Relaxed structures: YHBr2

Biaxial strain was applied to YHBr2 in the (0001) plane. Positive strain is tensile. Indices refer to the conventional cell of the ordered crystal (P63/mmc). The atoms and the rest of the lattice relaxed, so that the only stress is the imposed one.

YHBr2 (P63/mmc), relaxed in r2SCAN+D3(BJ) (our DFT code):
{"group": "P6_3/mmc", "cell": {"a": 3.816, "c": 14.038}, "sites": [["Br", "4f", "1/3", "2/3", 0.614], ["H", "2c", "1/3", "2/3", 0.25], ["Y", "2b", 0, 0, 0.25]]}

YHBr2 (P63/mmc), relaxed in LDA (VASP):
{"group": "P6_3/mmc", "cell": {"a": 3.748, "c": 13.597}, "sites": [["Br", "4f", "1/3", "2/3", 0.6119], ["H", "2c", "1/3", "2/3", 0.25], ["Y", "2b", 0, 0, 0.25]]}

YHBr2 (P63/mmc), relaxed in HSE06+D3 (VASP):
{"group": "P6_3/mmc", "cell": {"a": 3.813, "c": 14.351}, "sites": [["Br", "4f", "1/3", "2/3", 0.6177], ["H", "2c", "1/3", "2/3", 0.25], ["Y", "2b", 0, 0, 0.25]]}

YHBr2 (P63/mmc), -2.4% biaxial strain in the (0001) plane, relaxed in r2SCAN+D3(BJ) (our DFT code):
{"group": "P6_3/mmc", "cell": {"a": 3.725, "c": 14.188}, "sites": [["Br", "4f", "1/3", "2/3", 0.6134], ["H", "2c", "1/3", "2/3", 0.25], ["Y", "2b", 0, 0, 0.25]]}

YHBr2 (P63/mmc), -2.4% biaxial strain in the (0001) plane, relaxed in rVV10 (our DFT code):
{"group": "P6_3/mmc", "cell": {"a": 3.757, "c": 14.131}, "sites": [["Br", "4f", "1/3", "2/3", 0.6107], ["H", "2c", "1/3", "2/3", 0.25], ["Y", "2b", 0, 0, 0.25]]}

YHBr2 (P63/mmc), -2.4% biaxial strain in the (0001) plane, relaxed in LDA (VASP):
{"group": "P6_3/mmc", "cell": {"a": 3.658, "c": 13.777}, "sites": [["Br", "4f", "1/3", "2/3", 0.6116], ["H", "2c", "1/3", "2/3", 0.25], ["Y", "2b", 0, 0, 0.25]]}

YHBr2 (P63/mmc), -2.4% biaxial strain in the (0001) plane, relaxed in HSE06+D3 (VASP):
{"group": "P6_3/mmc", "cell": {"a": 3.721, "c": 14.494}, "sites": [["Br", "4f", "1/3", "2/3", 0.6171], ["H", "2c", "1/3", "2/3", 0.25], ["Y", "2b", 0, 0, 0.25]]}

YHBr2 (P63/mmc), -1.2% biaxial strain in the (0001) plane, relaxed in r2SCAN+D3(BJ) (our DFT code):
{"group": "P6_3/mmc", "cell": {"a": 3.771, "c": 14.114}, "sites": [["Br", "4f", "1/3", "2/3", 0.6137], ["H", "2c", "1/3", "2/3", 0.25], ["Y", "2b", 0, 0, 0.25]]}

YHBr2 (P63/mmc), -1.2% biaxial strain in the (0001) plane, relaxed in rVV10 (our DFT code):
{"group": "P6_3/mmc", "cell": {"a": 3.803, "c": 14.04}, "sites": [["Br", "4f", "1/3", "2/3", 0.6108], ["H", "2c", "1/3", "2/3", 0.25], ["Y", "2b", 0, 0, 0.25]]}

YHBr2 (P63/mmc), -1.2% biaxial strain in the (0001) plane, relaxed in LDA (VASP):
{"group": "P6_3/mmc", "cell": {"a": 3.703, "c": 13.689}, "sites": [["Br", "4f", "1/3", "2/3", 0.6118], ["H", "2c", "1/3", "2/3", 0.25], ["Y", "2b", 0, 0, 0.25]]}

YHBr2 (P63/mmc), -1.2% biaxial strain in the (0001) plane, relaxed in HSE06+D3 (VASP):
{"group": "P6_3/mmc", "cell": {"a": 3.767, "c": 14.414}, "sites": [["Br", "4f", "1/3", "2/3", 0.6173], ["H", "2c", "1/3", "2/3", 0.25], ["Y", "2b", 0, 0, 0.25]]}

YHBr2 (P63/mmc), +1.2% biaxial strain in the (0001) plane, relaxed in r2SCAN+D3(BJ) (our DFT code):
{"group": "P6_3/mmc", "cell": {"a": 3.862, "c": 13.961}, "sites": [["Br", "4f", "1/3", "2/3", 0.6143], ["H", "2c", "1/3", "2/3", 0.25], ["Y", "2b", 0, 0, 0.25]]}

YHBr2 (P63/mmc), +1.2% biaxial strain in the (0001) plane, relaxed in rVV10 (our DFT code):
{"group": "P6_3/mmc", "cell": {"a": 3.895, "c": 13.852}, "sites": [["Br", "4f", "1/3", "2/3", 0.6111], ["H", "2c", "1/3", "2/3", 0.25], ["Y", "2b", 0, 0, 0.25]]}

YHBr2 (P63/mmc), +1.2% biaxial strain in the (0001) plane, relaxed in LDA (VASP):
{"group": "P6_3/mmc", "cell": {"a": 3.793, "c": 13.505}, "sites": [["Br", "4f", "1/3", "2/3", 0.6121], ["H", "2c", "1/3", "2/3", 0.25], ["Y", "2b", 0, 0, 0.25]]}

YHBr2 (P63/mmc), +1.2% biaxial strain in the (0001) plane, relaxed in HSE06+D3 (VASP):
{"group": "P6_3/mmc", "cell": {"a": 3.859, "c": 14.269}, "sites": [["Br", "4f", "1/3", "2/3", 0.618], ["H", "2c", "1/3", "2/3", 0.25], ["Y", "2b", 0, 0, 0.25]]}

YHBr2 (P63/mmc), +2.4% biaxial strain in the (0001) plane, relaxed in r2SCAN+D3(BJ) (our DFT code):
{"group": "P6_3/mmc", "cell": {"a": 3.908, "c": 13.881}, "sites": [["Br", "4f", "1/3", "2/3", 0.6145], ["H", "2c", "1/3", "2/3", 0.25], ["Y", "2b", 0, 0, 0.25]]}

YHBr2 (P63/mmc), +2.4% biaxial strain in the (0001) plane, relaxed in rVV10 (our DFT code):
{"group": "P6_3/mmc", "cell": {"a": 3.942, "c": 13.756}, "sites": [["Br", "4f", "1/3", "2/3", 0.6113], ["H", "2c", "1/3", "2/3", 0.25], ["Y", "2b", 0, 0, 0.25]]}

YHBr2 (P63/mmc), +2.4% biaxial strain in the (0001) plane, relaxed in LDA (VASP):
{"group": "P6_3/mmc", "cell": {"a": 3.838, "c": 13.413}, "sites": [["Br", "4f", "1/3", "2/3", 0.6123], ["H", "2c", "1/3", "2/3", 0.25], ["Y", "2b", 0, 0, 0.25]]}

YHBr2 (P63/mmc), +2.4% biaxial strain in the (0001) plane, relaxed in HSE06+D3 (VASP):
{"group": "P6_3/mmc", "cell": {"a": 3.904, "c": 14.193}, "sites": [["Br", "4f", "1/3", "2/3", 0.6182], ["H", "2c", "1/3", "2/3", 0.25], ["Y", "2b", 0, 0, 0.25]]}

YHBr2 (P63/mmc), +2.4% biaxial strain in the (0001) plane, other dimensions held, relaxed in r2SCAN+D3(BJ) (our DFT code):
{"group": "P6_3/mmc", "cell": {"a": 3.908, "c": 14.037}, "sites": [["Br", "4f", "1/3", "2/3", 0.6158], ["H", "2c", "1/3", "2/3", 0.25], ["Y", "2b", 0, 0, 0.25]]}

YHBr2 (P63/mmc), +2.4% biaxial strain in the (0001) plane, other dimensions held, relaxed in rVV10 (our DFT code):
{"group": "P6_3/mmc", "cell": {"a": 3.942, "c": 13.947}, "sites": [["Br", "4f", "1/3", "2/3", 0.6128], ["H", "2c", "1/3", "2/3", 0.25], ["Y", "2b", 0, 0, 0.25]]}

YHBr2 (P63/mmc), +2.4% biaxial strain in the (0001) plane, other dimensions held, relaxed in LDA (VASP):
{"group": "P6_3/mmc", "cell": {"a": 3.838, "c": 13.596}, "sites": [["Br", "4f", "1/3", "2/3", 0.6139], ["H", "2c", "1/3", "2/3", 0.25], ["Y", "2b", 0, 0, 0.25]]}

YHBr2 (P63/mmc), +2.4% biaxial strain in the (0001) plane, other dimensions held, relaxed in HSE06+D3 (VASP):
{"group": "P6_3/mmc", "cell": {"a": 3.904, "c": 14.35}, "sites": [["Br", "4f", "1/3", "2/3", 0.6195], ["H", "2c", "1/3", "2/3", 0.25], ["Y", "2b", 0, 0, 0.25]]}
